Relaxed surfaces of BaBiOsMgO6 (R3)

Miller indices refer to the conventional cell with roughly a = 5.6 Å, c = 13.9 Å. A slab's termination, or an adsorbate's site, needn't be the most stable one. Unless it was free, the lattice is the bulk crystal's, which may come from another functional.

A (0001) slab (6 Ba, 6 Bi, 6 Mg, 36 O and 6 Os atoms), relaxed in r2SCAN with the first 20 atoms held:
60
Lattice="5.6754 0 0 -0.0056 9.8194 0 0 0 28.7933" pbc="T T F"
Mg 5.668 3.3 12.636
Mg 2.828 8.21 12.636
O 5.409 1.613 13.735
O 1.591 3.906 13.741
O 4.335 4.363 13.744
O 2.568 6.523 13.735
O 4.425 8.816 13.741
O 1.494 9.273 13.744
Bi 2.826 1.675 14.271
Bi 5.661 6.585 14.271
Os 5.669 0.03 14.819
Os 2.828 4.94 14.819
O 4.129 0.757 15.875
O 1.392 1.004 15.874
O 2.97 3.247 15.881
O 1.288 5.667 15.875
O 4.227 5.914 15.874
O 0.13 8.157 15.881
Ba 5.667 3.307 16.158
Ba 2.826 8.216 16.158
Mg 5.671 0.022 8.264
Mg 2.831 4.931 8.264
O 1.638 0.582 8.918
O 4.376 1.179 8.921
O 2.498 3.228 8.92
O 4.473 5.491 8.918
O 1.536 6.088 8.921
O 5.332 8.138 8.92
Bi 5.664 3.282 9.528
Bi 2.823 8.192 9.528
Os 2.834 1.659 9.997
Os 5.669 6.569 9.997
O 1.284 2.355 11.083
O 4.209 2.653 11.089
O 0.165 4.888 11.081
O 4.119 7.265 11.083
O 1.368 7.563 11.089
O 2.999 9.797 11.081
Ba 5.672 0.023 11.514
Ba 2.831 4.933 11.514
Mg 2.833 1.667 17.403
Mg 5.668 6.576 17.403
O 4.395 2.296 18.489
O 1.478 2.686 18.468
O 5.427 4.908 18.476
O 1.555 7.205 18.489
O 4.313 7.596 18.468
O 2.586 9.818 18.476
Bi 0.013 0.046 19.202
Bi 2.848 4.956 19.202
Os -0.002 3.303 19.541
Os 2.833 8.213 19.541
O 0.159 1.675 20.63
O 4.201 3.981 20.629
O 1.329 4.243 20.616
O 2.994 6.585 20.63
O 1.36 8.891 20.629
O 4.164 9.153 20.616
Ba 2.843 1.666 20.879
Ba 0.002 6.575 20.879

A (01-12) slab (4 Ba, 4 Bi, 4 Mg, 24 O and 4 Os atoms), relaxed in r2SCAN with the first 18 atoms held:
40
Lattice="5.6754 0 0 -0.0035 5.7612 0 0 0 30.1823" pbc="T T F"
Ba 2.839 3.247 12.044
O 2.581 0.292 12.057
Bi 5.673 0.767 12.311
O 4.24 1.703 13.775
O 4.344 4.83 13.837
Os 2.841 0.281 13.975
O 1.301 1.563 13.979
Mg 0.002 3.314 14.079
O 1.6 4.568 14.211
O 2.983 0.19 15.972
Ba 0.004 0.451 16.08
O 5.418 3.257 16.092
Bi 2.835 3.732 16.347
O 1.402 4.668 17.811
O 1.509 2.034 17.873
Os 0.002 3.246 18.011
O 4.138 4.528 18.015
Mg 2.842 0.518 18.115
O 3.006 5.707 7.881
Ba 0.021 0.362 8.03
O 5.345 3.182 8.021
Bi 2.971 3.675 8.289
O 1.468 1.842 9.788
O 1.377 4.519 9.763
Os 0.019 3.092 9.937
Mg 2.839 0.369 10.02
O 4.136 4.37 9.995
O 4.448 1.6 10.139
O 0.146 2.975 11.941
O 4.424 1.792 18.239
O 0.116 3.188 20.012
O 2.671 0.516 20.131
Ba 2.829 3.409 20.103
Bi 5.616 0.937 20.561
O 4.215 1.915 21.89
Os 2.794 0.453 21.974
O 1.325 1.81 22.032
Mg 0.005 3.551 22.033
O 4.277 5.009 21.996
O 1.519 4.863 22.208

A (11-20) slab (4 Ba, 4 Bi, 4 Mg, 24 O and 4 Os atoms), relaxed in r2SCAN with the first 16 atoms held:
40
Lattice="5.7612 0 0 0.1692 8.0715 0 0 0 27.3581" pbc="T T F"
O 0.117 4.126 12.018
Bi 3.389 0.345 12.272
Mg 0.175 2.113 12.277
Ba 3.073 4.114 12.277
Os 5.868 6.044 12.277
O 5.777 8.041 12.418
O 4.184 2.013 13.575
O 1.528 5.845 13.677
O 4.655 5.907 13.783
O 1.427 2.245 13.876
O 2.912 0.091 14.855
Ba 0.106 0.079 15.115
Os 2.901 2.009 15.115
Bi 0.591 4.381 15.11
Mg 3.138 6.15 15.115
O 2.81 4.006 15.256
O 1.595 2.273 8.078
O 4.611 2.278 8.375
O 2.954 0.079 9.245
Ba 0.068 0.122 9.321
Os 3.02 2.055 9.312
Bi 0.505 3.664 9.37
O 2.801 4.107 9.529
Mg 2.979 6.162 9.789
O 1.357 2.082 10.631
O 1.353 6.222 10.798
O 4.233 1.848 10.931
O 4.395 6.313 11.048
O 4.335 2.005 16.428
O 1.352 6.013 16.392
O 1.675 1.964 16.597
O 4.234 6.246 16.859
Mg 0.082 2.03 17.598
O 5.657 0.011 18.035
Ba 3.077 4.027 17.953
O 0.169 4.091 17.968
Os 0.233 6.087 18.057
Bi 3.45 7.582 18.366
O 1.859 6.14 19.009
O 4.63 6.157 19.418

A (2-1-13) slab (10 Ba, 10 Bi, 10 Mg, 60 O and 10 Os atoms), relaxed in r2SCAN with the first 36 atoms held:
100
Lattice="9.8194 0 0 -3.2607 11.04 0 0 0 27.891" pbc="T T F"
Mg 0.004 2.904 11.966
Mg -1.626 8.424 11.966
Ba 3.279 3.946 12.59
Ba 1.649 9.466 12.59
O 3.852 1.18 12.687
O 2.222 6.7 12.687
O 9.218 1.135 12.769
O 7.588 6.655 12.769
O 8.248 4.11 12.853
O 6.618 9.63 12.853
Os 6.555 5.094 13.278
Os 4.925 10.614 13.278
Bi 1.631 0.047 13.556
O 6.603 0.637 13.612
Bi 0.001 5.567 13.556
O 4.972 6.157 13.612
O 0.919 3.521 13.849
O -0.711 9.041 13.849
O 5.582 3.47 13.936
O 3.951 8.99 13.936
Mg 4.915 1.446 14.4
Mg 3.285 6.966 14.4
Ba 8.19 2.488 15.024
Ba 6.56 8.008 15.024
O 7.133 5.242 15.122
O 5.503 10.762 15.122
O 2.68 5.197 15.204
O 1.05 10.717 15.204
O 3.34 2.652 15.287
O 1.71 8.172 15.287
Os 1.647 3.636 15.712
Os 0.017 9.156 15.712
Bi 4.912 4.109 15.99
O 0.064 4.699 16.047
Bi 3.282 9.629 15.99
O -1.566 10.219 16.047
O 7.34 2.687 6.523
O 5.71 8.208 6.524
O -0.182 1.58 7.786
O -1.812 7.1 7.786
Os 7.943 2.275 8.033
Os 6.313 7.795 8.033
Bi 1.249 2.782 9.02
Bi -0.382 8.302 9.02
O 2.337 0.899 9.106
O 0.707 6.419 9.106
O 7.358 0.775 9.194
O 6.604 3.211 9.151
O 5.727 6.296 9.194
O 4.974 8.731 9.151
Mg 4.982 4.43 9.723
Mg 3.351 9.95 9.723
Ba 8.145 5.264 10.043
Ba 6.514 10.784 10.044
O -0.639 2.681 10.053
O -2.269 8.201 10.053
O 4.278 2.625 10.339
O 2.648 8.145 10.339
O 4.948 0.051 10.374
O 3.318 5.572 10.374
Os 3.266 1.014 10.814
Os 1.636 6.534 10.814
Bi 6.347 1.796 10.875
Bi 4.717 7.316 10.876
O 1.734 2.198 11.198
O 0.104 7.718 11.198
O 5.891 4.748 11.487
O 0.648 4.951 11.51
O 4.261 10.268 11.487
O -0.983 10.471 11.51
O 0.714 2.021 16.364
O -0.917 7.541 16.364
O 5.661 2.081 16.487
O 4.031 7.601 16.487
Mg 8.167 5.507 16.813
Mg 6.536 11.027 16.813
Ba 3.225 1.02 17.453
Ba 1.595 6.54 17.453
O 8.216 1.251 17.553
O 2.288 3.783 17.612
O 6.586 6.771 17.553
O 0.658 9.303 17.612
O 7.382 3.831 17.655
O 5.751 9.351 17.655
Os 6.6 2.148 18.3
Os 4.97 7.669 18.3
Bi -0.087 2.582 18.427
Bi -1.718 8.102 18.427
O 0.76 0.698 18.801
Mg 3.653 4.23 18.816
O -0.87 6.218 18.801
Mg 2.023 9.75 18.816
O 5.842 0.46 18.889
O 4.211 5.981 18.889
O 5.076 3.076 19.063
O 3.445 8.596 19.063
Ba 6.783 5.113 19.843
Ba 5.153 10.633 19.843
O 7.73 2.323 19.863
O 6.099 7.843 19.864
